Relaxed structures: In0.0625Al0.9375As/GaAs0.3125Sb0.6875 on In0.25Ga0.75As(001)

Each layer is strained to the substrate's lattice, and an alloy is one quasirandom cell.

A superlattice of the two layers (Al22As33Ga24In2Sb15), relaxed in r2SCAN:
96
Lattice="8.1459 0 0 0 8.1459 0 0 0 35.3234" pbc="T T T"
In 0.002 -0.001 0.641
Al 0.022 4.083 0.602
Al 4.055 4.171 0.699
Al 4.071 8.049 0.745
As 2.014 4.093 2.087
As 6.135 4.091 2.052
As 2.106 8.128 2.19
As 6.041 8.127 2.184
Al 2.048 2.056 3.508
Al 6.099 2.062 3.495
Al 2.027 6.09 3.544
Al 6.122 6.083 3.531
As 8.144 2.04 4.896
As 4.077 2.051 4.911
As 4.077 6.094 4.918
As 8.144 6.104 4.941
Al 4.076 0.001 6.307
Al 8.145 0.009 6.319
Al 0 4.063 6.322
Al 4.074 4.071 6.309
As 2.041 0.003 7.722
As 6.107 0.003 7.722
As 2.051 4.069 7.7
As 6.096 4.069 7.701
Al 2.054 2.052 9.112
Al 6.093 2.051 9.11
Al 2.053 6.093 9.108
Al 6.094 6.095 9.105
As 4.076 2.04 10.538
As 8.144 2.136 10.459
As 8.144 6.009 10.458
As 4.076 6.105 10.539
Al 4.074 0.003 11.938
In 0.001 -0.001 11.951
Al 4.08 4.07 11.955
Al 8.138 4.072 11.96
As 2.144 0.004 13.433
As 6.004 0.003 13.436
As 2.041 4.069 13.356
As 6.105 4.068 13.39
Al 2.054 2.049 14.788
Al 6.09 2.03 14.814
Al 2.067 6.096 14.771
Al 6.08 6.114 14.798
As 0.014 6.138 16.123
As 0.012 2.009 16.174
As 4.058 2.029 16.22
As 4.059 6.113 16.218
Ga 0.002 4.1 17.496
Ga 4.07 4.07 17.587
Ga 0.067 8.116 17.612
Ga 3.994 8.145 17.662
Sb 2.003 4.086 19.127
Sb 6.143 4.097 19.135
As 2.009 8.117 19.128
Sb 6.126 8.127 19.187
Ga 1.948 1.941 20.588
Ga 6.223 2.065 20.719
Ga 2.025 6.186 20.676
Ga 6.112 6.086 20.805
As 0.052 2.042 22.148
Sb 4.045 2.043 22.137
As 0.035 6.107 22.154
As 4.032 6.097 22.15
Ga 0.011 0.002 23.524
Ga 0.09 4.079 23.598
Ga 4.07 8.052 23.597
Ga 3.969 4.158 23.675
As 2.013 4.092 25.147
Sb 6.131 8.133 25.147
Sb 6.119 4.088 25.178
Sb 2.02 8.136 25.155
Ga 2.028 2.138 26.639
Ga 2.018 6.016 26.658
Ga 6.109 2.012 26.761
Ga 6.125 6.136 26.78
Sb 0.037 2.03 28.329
Sb 4.027 2.021 28.31
Sb 0.041 6.116 28.323
Sb 4.031 6.126 28.31
Ga 4.08 4.072 29.872
Ga 8.138 4.089 29.897
Ga 3.947 0.001 29.98
Ga 0.12 8.126 29.966
Sb 2.046 4.086 31.458
Sb 6.1 4.094 31.478
As 2.021 8.122 31.519
Sb 6.119 8.132 31.465
Ga 1.977 1.966 32.956
Ga 6.19 2.041 33.038
Ga 2.055 6.165 33.042
Ga 6.086 6.113 33.115
As 0.032 2.117 34.441
As 0.016 6.036 34.439
Sb 4.061 2.015 34.528
As 4.054 6.132 34.541
